Relaxed structures from a DFT study of Bi on P's site at the intrinsic stacking fault on (111) in GaP (F-43m)

They can include metastable forms, forms that only their symmetry keeps from distorting, and reference structures, such as a clean host or a free molecule. Many lattices were held, and may come from another functional. Learned potentials proposed many of the starting structures, and made any amorphous part.

A periodic cell with the fault and a point defect at one site (1 Bi, 96 Ga and 95 P atoms), relaxed in r2SCAN:
192
Lattice="11.5961 -6.695 0 0 13.3901 0 0 0 25.2799" pbc="T T T"
P 5.789 -3.342 2.339
P 9.662 -3.348 2.343
P 0 0 2.346
P 3.866 0.001 2.343
P 1.935 3.347 2.343
P 9.665 3.346 2.342
P 5.808 3.353 2.338
P 0.001 6.683 2.338
P 7.731 6.696 2.343
P 1.932 10.041 2.342
P 7.731 0 2.352
P 3.866 6.694 2.352
Ga 7.721 -4.458 3.115
Ga 1.935 -1.118 3.129
Ga 5.796 -1.114 3.136
Ga 9.663 -1.119 3.136
Ga 0 2.234 3.129
Ga 3.877 2.237 3.115
Ga 7.734 2.232 3.136
Ga 1.934 5.576 3.136
Ga 5.801 5.581 3.136
Ga 9.662 5.577 3.129
Ga 0.001 8.914 3.114
Ga 3.863 8.927 3.136
P 7.711 -4.452 5.473
P 1.934 -1.117 5.492
P 5.794 -1.114 5.503
P 9.663 -1.121 5.503
P 0 2.232 5.492
P 3.886 2.243 5.473
P 7.735 2.233 5.503
P 1.934 5.574 5.503
P 5.803 5.581 5.503
P 9.663 5.579 5.492
P 0 8.903 5.472
P 3.862 8.928 5.503
Ga 9.638 -5.565 6.245
Ga 1.959 1.13 6.245
Ga 0 11.128 6.244
Ga 3.862 -2.23 6.293
Ga 7.726 -2.231 6.287
Ga 5.802 1.119 6.287
Ga 9.666 1.111 6.287
Ga 0.001 4.459 6.293
Ga 3.871 4.464 6.287
Ga 7.736 4.465 6.293
Ga 1.932 7.806 6.287
Ga 5.796 7.814 6.287
P 9.631 -5.56 8.596
P 1.965 1.134 8.596
P 0 11.121 8.596
P 3.862 -2.231 8.663
P 7.726 -2.233 8.654
P 5.799 1.119 8.654
P 9.666 1.112 8.654
P 0.001 4.46 8.663
P 3.87 4.461 8.654
P 7.735 4.465 8.663
P 1.93 7.807 8.654
P 5.797 7.814 8.654
Ga 0 0 9.198
Ga 7.731 0 9.445
Ga 3.866 6.694 9.445
Ga 5.795 -3.346 9.458
Ga 9.659 -3.348 9.451
Ga 3.867 0.004 9.451
Ga 1.938 3.346 9.451
Ga 5.803 3.349 9.458
Ga 9.667 3.343 9.451
Ga 0 6.691 9.458
Ga 7.73 6.699 9.451
Ga 1.929 10.038 9.45
P 5.788 -3.342 11.837
P 9.627 -3.296 11.834
Bi -0.001 0 11.812
P 3.929 0.006 11.834
P 7.731 0 11.821
P 9.638 3.289 11.834
P 1.97 3.399 11.834
P 5.81 3.353 11.837
P 0 6.682 11.837
P 3.866 6.694 11.821
P 7.668 6.701 11.834
P 1.959 9.984 11.834
Ga 3.857 -2.228 12.64
Ga 7.703 -2.203 12.632
Ga 5.837 1.124 12.632
Ga 9.652 1.076 12.632
Ga 0.001 4.454 12.64
Ga 3.894 4.492 12.632
Ga 7.74 4.468 12.64
Ga 1.945 7.771 12.632
Ga 5.759 7.819 12.632
Ga 9.473 -5.47 12.707
Ga 2.121 1.224 12.706
Ga 0.001 10.939 12.707
P 3.859 -2.228 15.018
P 7.724 -2.227 15.011
P 5.807 1.119 15.012
P 9.664 1.106 15.011
P 0.001 4.455 15.018
P 3.874 4.468 15.012
P 7.739 4.467 15.018
P 1.935 7.802 15.011
P 5.791 7.815 15.012
P 9.63 -5.56 15.059
P 1.967 1.135 15.058
P 0.001 11.119 15.059
Ga 5.794 -3.345 15.803
Ga 9.654 -3.33 15.826
Ga 0.001 0 15.768
Ga 3.886 0 15.826
Ga 7.732 0 15.808
Ga 9.655 3.33 15.826
Ga 1.944 3.364 15.827
Ga 5.804 3.35 15.803
Ga 0.001 6.689 15.803
Ga 3.867 6.695 15.808
Ga 7.712 6.695 15.827
Ga 1.943 10.025 15.826
P 0 0 18.145
P 5.797 -3.347 18.17
P 9.661 -3.339 18.185
P 3.874 -0.002 18.185
P 7.731 0 18.173
P 5.799 3.348 18.17
P 9.658 3.341 18.185
P 1.936 3.356 18.185
P 0 6.694 18.17
P 3.866 6.695 18.173
P 7.722 6.693 18.185
P 1.939 10.036 18.185
Ga 1.931 -1.115 18.95
Ga 0 2.229 18.95
Ga 9.666 5.581 18.949
Ga 7.728 -4.462 18.961
Ga 5.804 -1.119 18.966
Ga 9.664 -1.11 18.966
Ga 3.869 2.233 18.961
Ga 7.726 2.229 18.966
Ga 1.933 5.585 18.966
Ga 5.793 5.576 18.966
Ga 0 8.924 18.961
Ga 3.871 8.924 18.967
P 7.73 -4.463 21.326
P 1.93 -1.114 21.316
P 5.8 -1.117 21.329
P 9.663 -1.114 21.328
P 0 2.228 21.316
P 3.867 2.232 21.326
P 7.729 2.23 21.328
P 1.933 5.581 21.329
P 5.796 5.578 21.328
P 9.667 5.581 21.315
P 0 8.925 21.326
P 3.867 8.925 21.329
Ga 9.664 -5.579 22.108
Ga 3.862 -2.23 22.104
Ga 7.732 -2.232 22.114
Ga 1.933 1.116 22.108
Ga 5.798 1.115 22.114
Ga 9.663 1.116 22.114
Ga 0 4.46 22.104
Ga 3.865 4.463 22.114
Ga 7.735 4.465 22.104
Ga 1.934 7.811 22.114
Ga 5.799 7.81 22.114
Ga 0 11.158 22.107
P 9.664 -5.58 24.473
P 3.861 -2.229 24.468
P 7.73 -2.231 24.478
P 1.932 1.115 24.473
P 5.799 1.116 24.478
P 9.664 1.114 24.477
P 0 4.458 24.467
P 3.867 4.463 24.478
P 7.736 4.466 24.467
P 1.933 7.809 24.478
P 5.798 7.811 24.478
P 0 11.159 24.472
Ga 5.792 -3.344 25.255
Ga 9.664 -3.348 25.259
Ga 0 0 25.261
Ga 3.866 0 25.259
Ga 7.731 0 25.265
Ga 1.933 3.347 25.259
Ga 9.664 3.347 25.259
Ga 5.805 3.351 25.255
Ga 0 6.688 25.255
Ga 3.866 6.695 25.265
Ga 7.731 6.695 25.259
Ga 1.933 10.042 25.259

A periodic cell with the fault and a point defect at one site (1 Bi, 96 Ga and 95 P atoms), relaxed in r2SCAN:
192
Lattice="11.5961 -6.695 0 0 13.3901 0 0 0 25.2799" pbc="T T T"
P 5.796 -3.347 2.348
P 0 0 2.35
P 3.865 0 2.349
P 7.73 0.001 2.347
P 1.933 3.347 2.349
P 9.665 3.348 2.347
P -0.001 6.693 2.348
P 3.866 6.693 2.347
P 7.732 6.696 2.347
P 9.664 -3.348 2.355
P 5.797 3.347 2.355
P 1.932 10.044 2.355
Ga 7.728 -4.462 3.134
Ga 1.933 -1.114 3.138
Ga 5.798 -1.116 3.135
Ga 9.661 -1.115 3.134
Ga 0.001 2.231 3.138
Ga 3.864 2.231 3.138
Ga 7.733 2.233 3.134
Ga 1.933 5.579 3.135
Ga 5.8 5.581 3.134
Ga 9.663 5.579 3.135
Ga 0 8.924 3.134
Ga 3.865 8.924 3.134
P 7.726 -4.461 5.497
P 1.932 -1.116 5.501
P 5.798 -1.116 5.501
P 9.659 -1.114 5.497
P 0 2.231 5.501
P 3.865 2.231 5.501
P 7.735 2.234 5.497
P 1.933 5.579 5.501
P 5.803 5.582 5.497
P 9.664 5.579 5.5
P 0 8.921 5.497
P 3.865 8.921 5.497
Ga 9.657 -5.575 6.279
Ga 7.73 -2.231 6.289
Ga 11.59 -2.229 6.279
Ga 1.933 1.116 6.292
Ga 5.804 1.12 6.279
Ga 9.663 1.116 6.289
Ga 3.872 4.466 6.279
Ga 7.732 4.464 6.289
Ga 1.933 7.81 6.289
Ga 5.798 7.811 6.289
Ga 0 11.151 6.279
Ga 3.865 11.152 6.279
P 11.586 -2.224 8.64
P 5.811 1.121 8.64
P 3.876 4.472 8.64
P 11.595 4.45 8.639
P 9.652 7.816 8.64
P 3.868 11.145 8.639
P 7.733 -2.232 8.656
P 1.934 1.116 8.654
P 9.664 1.116 8.655
P 7.73 4.463 8.656
P 1.934 7.813 8.656
P 5.799 7.811 8.654
Ga 5.802 -3.348 9.447
Ga 3.888 -0.012 9.407
Ga 7.734 -0.001 9.448
Ga 5.797 3.347 9.45
Ga 9.661 3.346 9.448
Ga 1.934 3.373 9.407
Ga 0.001 6.698 9.447
Ga 3.866 6.698 9.448
Ga 7.729 6.694 9.448
Ga 11.575 6.683 9.407
Ga 9.666 -3.349 9.451
Ga 1.933 10.045 9.45
P 5.802 -3.348 11.825
P 9.668 -3.35 11.832
P 3.897 -0.018 11.771
P 7.734 -0.003 11.825
P 5.794 3.345 11.832
P 9.66 3.346 11.825
P 1.933 3.383 11.771
P 0.001 6.699 11.825
P 3.865 6.699 11.825
P 7.728 6.692 11.825
P 11.565 6.677 11.77
P 1.933 10.047 11.832
Ga 1.933 1.116 12.389
Ga 3.871 -2.23 12.623
Ga 7.734 -2.233 12.626
Ga 5.8 1.11 12.623
Ga 9.664 1.116 12.622
Ga 0.004 4.468 12.623
Ga 3.862 4.468 12.623
Ga 7.728 4.462 12.627
Ga 11.59 4.464 12.623
Ga 1.933 7.814 12.626
Ga 5.798 7.811 12.622
Ga 9.662 7.805 12.623
P 7.742 -2.237 15.004
P 11.571 -2.174 15.005
Bi 1.933 1.116 15.002
P 5.862 1.109 15.005
P 9.664 1.116 14.999
P 11.56 4.412 15.005
P 3.892 4.521 15.005
P 7.721 4.457 15.005
P 1.934 7.823 15.005
P 5.798 7.811 14.999
P 9.601 7.805 15.005
P 3.903 11.108 15.005
Ga 9.671 -3.351 15.801
Ga 7.77 -0.012 15.802
Ga 11.589 0.039 15.801
Ga 5.791 3.343 15.801
Ga 9.634 3.321 15.801
Ga 3.874 6.734 15.802
Ga 7.693 6.683 15.801
Ga 5.828 10.017 15.801
Ga 1.934 10.051 15.801
Ga 4.057 -0.11 15.878
Ga 1.934 3.569 15.878
Ga 11.405 6.585 15.878
P 5.806 -3.35 18.17
P 9.662 -3.347 18.166
P 3.9 -0.02 18.219
P 7.736 -0.006 18.171
P 5.799 3.348 18.166
P 9.656 3.345 18.17
P 1.933 3.388 18.219
P 0.002 6.702 18.17
P 3.863 6.703 18.171
P 7.725 6.689 18.17
P 11.562 6.675 18.219
P 1.933 10.041 18.165
Ga 11.591 -4.46 18.955
Ga 5.823 -1.131 18.998
Ga 9.67 -1.115 18.958
Ga 3.871 2.235 18.955
Ga 7.729 2.225 18.958
Ga 11.592 2.236 18.958
Ga 1.933 5.608 18.998
Ga 5.792 5.581 18.958
Ga 9.638 5.564 18.998
Ga 3.87 8.931 18.958
Ga 7.733 8.92 18.958
Ga 1.933 12.267 18.955
P 7.734 -4.466 21.325
P 1.933 -1.117 21.323
P 9.667 -1.117 21.325
P 0 2.232 21.323
P 3.866 2.232 21.323
P 7.728 2.229 21.325
P 5.795 5.578 21.325
P -0.001 8.93 21.325
P 3.866 8.93 21.325
P 5.813 -1.125 21.353
P 1.933 5.596 21.353
P 9.649 5.571 21.353
Ga 9.664 -5.58 22.115
Ga 3.866 -2.231 22.116
Ga 7.744 -2.239 22.126
Ga 1.933 1.116 22.109
Ga 5.798 1.115 22.115
Ga 9.664 1.116 22.11
Ga 0.001 4.463 22.116
Ga 3.865 4.464 22.116
Ga 7.719 4.456 22.125
Ga 1.933 7.825 22.126
Ga 5.798 7.811 22.11
Ga 0 11.159 22.115
P 9.664 -5.579 24.479
P 3.864 -2.231 24.48
P 7.737 -2.235 24.487
P 1.933 1.116 24.475
P 5.798 1.117 24.48
P 9.664 1.116 24.475
P 0 4.462 24.48
P 3.866 4.462 24.48
P 7.725 4.46 24.487
P 1.933 7.818 24.487
P 5.798 7.811 24.476
P 0.001 11.158 24.48
Ga 5.798 -3.348 25.264
Ga 9.668 -3.35 25.272
Ga 0.001 0 25.264
Ga 3.865 0.001 25.264
Ga 7.731 0 25.263
Ga 1.933 3.347 25.264
Ga 5.795 3.346 25.273
Ga 9.664 3.347 25.263
Ga 0 6.695 25.264
Ga 3.866 6.695 25.263
Ga 7.731 6.695 25.263
Ga 1.933 10.047 25.272

A periodic cell with the fault and a point defect at one site (1 Bi, 96 Ga and 95 P atoms), relaxed in r2SCAN:
192
Lattice="11.5961 -6.695 0 0 13.3901 0 0 0 25.2799" pbc="T T T"
P 5.795 -3.347 2.346
P 9.643 -3.335 2.316
P 0 0 2.338
P 3.866 0 2.339
P 7.728 0.003 2.346
P 1.933 3.348 2.339
P 9.667 3.348 2.345
P 5.819 3.359 2.316
P -0.001 6.692 2.346
P 3.867 6.691 2.346
P 7.733 6.698 2.345
P 1.933 10.019 2.316
Ga 7.729 -4.461 3.132
Ga 11.57 -4.448 3.091
Ga 5.797 -1.115 3.134
Ga 9.66 -1.115 3.132
Ga 3.892 2.247 3.091
Ga 7.734 2.235 3.132
Ga 1.933 5.578 3.134
Ga 5.802 5.58 3.131
Ga 9.665 5.58 3.133
Ga 0.002 8.924 3.131
Ga 3.864 8.923 3.132
Ga 1.933 12.243 3.091
P 11.563 -4.444 5.444
P 3.9 2.251 5.444
P 1.933 12.235 5.444
P 7.732 -4.463 5.499
P 5.802 -1.118 5.503
P 9.663 -1.117 5.5
P 7.73 2.233 5.5
P 1.933 5.583 5.503
P 5.799 5.578 5.499
P 9.66 5.577 5.503
P 0.001 8.927 5.499
P 3.864 8.927 5.5
Ga 1.933 1.116 6.041
Ga 3.872 -2.231 6.292
Ga 7.736 -2.234 6.298
Ga 5.801 1.11 6.292
Ga 9.663 1.116 6.284
Ga 0.004 4.468 6.291
Ga 3.862 4.468 6.291
Ga 7.728 4.461 6.298
Ga 11.591 4.464 6.291
Ga 1.933 7.816 6.298
Ga 5.799 7.81 6.284
Ga 9.661 7.805 6.291
Bi 1.933 1.116 8.644
P 9.664 1.116 8.649
P 5.798 7.811 8.649
P 7.74 -2.237 8.666
P 11.567 -2.177 8.663
P 5.86 1.113 8.664
P 11.564 4.41 8.663
P 3.895 4.518 8.664
P 7.722 4.458 8.666
P 1.933 7.821 8.666
P 9.602 7.809 8.664
P 3.898 11.106 8.664
Ga 9.669 -3.35 9.47
Ga 4.054 -0.109 9.533
Ga 7.769 -0.008 9.458
Ga 11.585 0.037 9.457
Ga 5.794 3.345 9.471
Ga 9.638 3.318 9.458
Ga 1.933 3.566 9.533
Ga 11.407 6.585 9.533
Ga 3.878 6.732 9.457
Ga 7.693 6.687 9.458
Ga 1.933 10.048 9.47
Ga 5.825 10.014 9.458
P 5.804 -3.352 11.838
P 9.668 -3.35 11.847
P 7.738 -0.003 11.838
P 5.793 3.345 11.848
P 9.658 3.343 11.838
P -0.001 6.702 11.838
P 3.866 6.702 11.838
P 7.724 6.692 11.838
P 1.933 10.048 11.847
P 3.9 -0.02 11.885
P 1.932 3.387 11.885
P 11.562 6.675 11.885
Ga 7.733 -2.233 12.636
Ga 1.933 1.116 12.599
Ga 9.663 1.116 12.638
Ga 7.728 4.462 12.636
Ga 1.933 7.814 12.636
Ga 5.798 7.811 12.639
Ga 11.585 -2.216 12.66
Ga 5.817 1.116 12.66
Ga 11.588 4.447 12.66
Ga 3.875 4.479 12.66
Ga 9.645 7.812 12.66
Ga 3.873 11.141 12.66
P 9.656 -5.574 15.029
P 7.729 -2.23 15.014
P 11.589 -2.226 15.03
P 1.933 1.116 14.987
P 5.806 1.121 15.029
P 9.664 1.116 15.014
P 3.873 4.468 15.029
P 7.733 4.465 15.014
P 1.933 7.809 15.013
P 5.798 7.811 15.014
P 0 11.15 15.029
P 3.866 11.15 15.03
Ga 5.802 -3.35 15.81
Ga 9.657 -3.343 15.815
Ga 0.002 0.002 15.794
Ga 3.863 0.002 15.794
Ga 7.736 -0.001 15.809
Ga 1.933 3.345 15.794
Ga 9.661 3.345 15.809
Ga 5.805 3.352 15.814
Ga -0.001 6.7 15.809
Ga 3.867 6.7 15.809
Ga 7.727 6.694 15.809
Ga 1.933 10.035 15.814
P 5.8 -3.348 18.171
P 9.662 -3.346 18.176
P 0.003 0.002 18.16
P 3.863 0.002 18.159
P 7.733 0 18.171
P 1.933 3.345 18.159
P 5.8 3.349 18.176
P 9.662 3.346 18.171
P 0 6.698 18.171
P 3.866 6.698 18.171
P 7.729 6.695 18.171
P 1.933 10.041 18.176
Ga 5.796 -1.113 18.948
Ga 1.933 5.576 18.948
Ga 9.666 5.581 18.948
Ga 7.731 -4.464 18.959
Ga 1.933 -1.114 18.952
Ga 9.665 -1.115 18.959
Ga 0.002 2.232 18.952
Ga 3.864 2.231 18.952
Ga 7.732 2.231 18.959
Ga 5.798 5.581 18.959
Ga -0.001 8.927 18.959
Ga 3.867 8.927 18.959
P 7.73 -4.463 21.322
P 1.933 -1.114 21.317
P 5.795 -1.114 21.311
P 9.663 -1.114 21.322
P 0.001 2.231 21.317
P 3.865 2.231 21.317
P 7.732 2.232 21.322
P 1.933 5.576 21.311
P 5.798 5.58 21.322
P 9.667 5.582 21.311
P 0 8.926 21.322
P 3.866 8.926 21.322
Ga 9.664 -5.579 22.103
Ga 3.865 -2.231 22.103
Ga 7.726 -2.228 22.099
Ga 1.933 1.116 22.107
Ga 5.798 1.116 22.103
Ga 9.664 1.116 22.11
Ga 0.001 4.463 22.103
Ga 3.865 4.464 22.103
Ga 7.736 4.467 22.099
Ga 1.933 7.805 22.099
Ga 5.798 7.811 22.11
Ga 0 11.159 22.103
P 9.663 -5.578 24.466
P 3.865 -2.232 24.467
P 7.722 -2.226 24.462
P 1.933 1.116 24.472
P 5.798 1.117 24.467
P 9.664 1.116 24.475
P -0.001 4.464 24.467
P 3.866 4.463 24.467
P 7.74 4.469 24.461
P 1.933 7.8 24.462
P 5.798 7.811 24.475
P 0.001 11.158 24.467
Ga 9.653 -3.341 25.238
Ga 5.808 3.354 25.238
Ga 1.933 10.031 25.238
Ga 5.796 -3.346 25.26
Ga 3.867 -0.001 25.255
Ga 7.729 0.002 25.259
Ga 1.933 3.35 25.255
Ga 9.666 3.349 25.259
Ga 0 6.693 25.259
Ga 3.866 6.693 25.259
Ga 7.733 6.697 25.259
Ga 11.594 6.694 25.254

A periodic cell with the fault and a point defect at one site (1 Bi, 96 Ga and 95 P atoms), relaxed in r2SCAN:
192
Lattice="11.5961 -6.695 0 0 13.3901 0 0 0 25.2799" pbc="T T T"
Ga 5.813 -3.356 0.002
Ga 5.786 3.339 0.002
Ga 0.001 6.709 0.002
P 7.731 0 2.35
P 3.866 6.695 2.35
P 5.805 -3.351 2.364
P 9.664 -3.349 2.357
P 0 0 2.351
P 3.865 0.001 2.357
P 1.933 3.346 2.357
P 5.793 3.344 2.363
P 9.665 3.347 2.357
P 0.001 6.701 2.363
P 7.732 6.696 2.357
P 1.932 10.043 2.357
Ga 7.735 -4.465 3.15
Ga 1.932 -1.116 3.141
Ga 5.799 -1.115 3.139
Ga 9.663 -1.116 3.139
Ga 0.001 2.231 3.141
Ga 3.863 2.23 3.149
Ga 7.732 2.23 3.139
Ga 1.934 5.579 3.139
Ga 5.798 5.58 3.139
Ga 9.665 5.579 3.142
Ga 0.001 8.93 3.149
Ga 3.866 8.926 3.139
P 7.733 -4.464 5.512
P 1.932 -1.115 5.506
P 5.799 -1.114 5.502
P 9.663 -1.116 5.502
P 0 2.231 5.506
P 3.864 2.231 5.512
P 7.732 2.231 5.502
P 1.934 5.579 5.502
P 5.798 5.581 5.503
P 9.665 5.58 5.506
P 0 8.928 5.512
P 3.865 8.926 5.502
Ga 9.665 -5.58 6.296
Ga 3.867 -2.232 6.286
Ga 7.73 -2.23 6.29
Ga 1.932 1.115 6.296
Ga 5.8 1.116 6.291
Ga 9.663 1.114 6.291
Ga 0.001 4.464 6.286
Ga 3.867 4.465 6.291
Ga 7.731 4.463 6.286
Ga 1.934 7.809 6.291
Ga 5.797 7.811 6.291
Ga 0.001 11.16 6.296
P 3.868 -2.233 8.648
P 0 4.466 8.648
P 7.729 4.462 8.648
P 9.664 -5.579 8.66
P 7.728 -2.229 8.653
P 1.933 1.116 8.659
P 5.801 1.117 8.654
P 9.663 1.113 8.654
P 3.868 4.466 8.654
P 1.934 7.808 8.654
P 5.795 7.812 8.654
P 0 11.159 8.659
Ga 5.799 -3.347 9.448
Ga 9.663 -3.341 9.439
Ga 3.871 -0.002 9.439
Ga 5.798 3.348 9.448
Ga 9.659 3.344 9.439
Ga 1.933 3.354 9.438
Ga 0 6.696 9.448
Ga 7.726 6.693 9.439
Ga 1.938 10.04 9.439
Ga 0 0 9.455
Ga 7.731 0 9.451
Ga 3.866 6.696 9.451
P 5.799 -3.348 11.826
P 9.662 -3.334 11.81
P 0 0 11.831
P 3.878 -0.005 11.811
P 7.731 0 11.828
P 5.798 3.347 11.826
P 9.653 3.34 11.811
P 1.934 3.361 11.81
P 0 6.696 11.826
P 3.866 6.695 11.827
P 7.719 6.689 11.811
P 1.944 10.035 11.811
Ga 9.641 -5.566 12.584
Ga 3.866 -2.232 12.619
Ga 7.73 -2.231 12.622
Ga 1.955 1.129 12.584
Ga 5.8 1.116 12.622
Ga 9.663 1.114 12.622
Ga 0 4.464 12.619
Ga 3.867 4.464 12.622
Ga 7.731 4.463 12.619
Ga 1.933 7.81 12.622
Ga 5.797 7.811 12.622
Ga 0 11.133 12.584
P 9.632 -5.561 14.948
P 1.966 1.135 14.948
P 0.001 11.121 14.948
P 3.871 -2.235 14.998
P 7.733 -2.231 15
P 5.798 1.114 15
P 9.663 1.118 15
P 0 4.469 14.998
P 3.864 4.463 14.999
P 7.726 4.46 14.998
P 1.934 7.812 15
P 5.799 7.809 15
Ga 0.001 0 15.56
Ga 5.804 -3.351 15.795
Ga 9.67 -3.343 15.792
Ga 3.868 -0.008 15.792
Ga 7.732 0 15.79
Ga 5.793 3.344 15.795
Ga 1.927 3.353 15.791
Ga 9.657 3.35 15.792
Ga 0.001 6.701 15.795
Ga 3.866 6.695 15.79
Ga 7.73 6.688 15.792
Ga 1.94 10.045 15.792
P 5.806 -3.352 18.162
P 9.636 -3.293 18.164
Bi 0.001 0 18.166
P 3.928 -0.004 18.164
P 7.732 -0.001 18.156
P 5.79 3.342 18.162
P 9.629 3.295 18.164
P 1.961 3.403 18.163
P 0.001 6.704 18.162
P 3.866 6.695 18.156
P 7.669 6.691 18.164
P 1.967 9.991 18.164
Ga 7.735 -4.466 18.959
Ga 2.125 -1.226 19.034
Ga 5.836 -1.127 18.955
Ga 9.655 -1.079 18.955
Ga 3.862 2.229 18.958
Ga 7.704 2.204 18.955
Ga 0.001 2.452 19.034
Ga 9.473 5.469 19.034
Ga 1.943 5.616 18.955
Ga 5.762 5.568 18.955
Ga 0 8.931 18.958
Ga 3.893 8.9 18.955
P 7.729 -4.463 21.323
P 5.803 -1.122 21.326
P 9.667 -1.11 21.326
P 3.868 2.232 21.323
P 7.725 2.23 21.326
P 1.931 5.585 21.326
P 5.794 5.573 21.326
P 0.001 8.924 21.323
P 3.873 8.925 21.326
P 1.97 -1.137 21.377
P 0 2.272 21.376
P 9.628 5.558 21.377
Ga 9.658 -5.576 22.111
Ga 7.738 -2.23 22.114
Ga 1.939 1.119 22.111
Ga 5.798 1.109 22.114
Ga 9.659 1.119 22.114
Ga 3.861 4.465 22.114
Ga 1.939 7.814 22.114
Ga 5.799 7.804 22.114
Ga 0.001 11.151 22.111
Ga 3.892 -2.247 22.157
Ga 7.706 4.448 22.157
Ga 0.001 4.493 22.156
P 9.664 -5.58 24.48
P 3.882 -2.241 24.511
P 7.736 -2.234 24.48
P 1.935 1.115 24.479
P 5.796 1.113 24.48
P 9.664 1.119 24.48
P 0.001 4.48 24.511
P 3.863 4.461 24.48
P 7.717 4.454 24.511
P 1.935 7.814 24.48
P 5.802 7.807 24.48
P 0.001 11.157 24.479
Ga 9.666 -3.348 25.272
Ga 0.001 -0.001 25.265
Ga 3.867 -0.001 25.272
Ga 7.732 -0.001 25.265
Ga 1.934 3.347 25.272
Ga 9.665 3.347 25.272
Ga 3.866 6.694 25.265
Ga 7.732 6.694 25.273
Ga 1.935 10.042 25.272
